Relaxed crystal structures

YCuC (P42/mmc), no spin, relaxed in r2SCAN:
{"group": "P4_2/mmc", "cell": {"a": 3.745, "c": 6.758}, "sites": [["Y", "2e", 0, 0, 0.25], ["Cu", "2b", 0.5, 0.5, 0], ["C", "2c", 0, 0.5, 0]]}

W3Co2C (P4132), relaxed in r2SCAN:
{"group": "P4_132", "cell": {"a": 6.692}, "sites": [["Co", "8c", 0.0721, 0.0721, 0.0721], ["W", "12d", 0.125, 0.203, 0.453], ["C", "4a", 0.375, 0.375, 0.375]]}

UCoC (P42/mmc), relaxed in r2SCAN:
{"group": "P4_2/mmc", "cell": {"a": 3.675, "c": 6.746}, "sites": [["U", "2e", 0, 0, 0.25], ["Co", "2b", 0.5, 0.5, 0], ["C", "2c", 0, 0.5, 0]]}
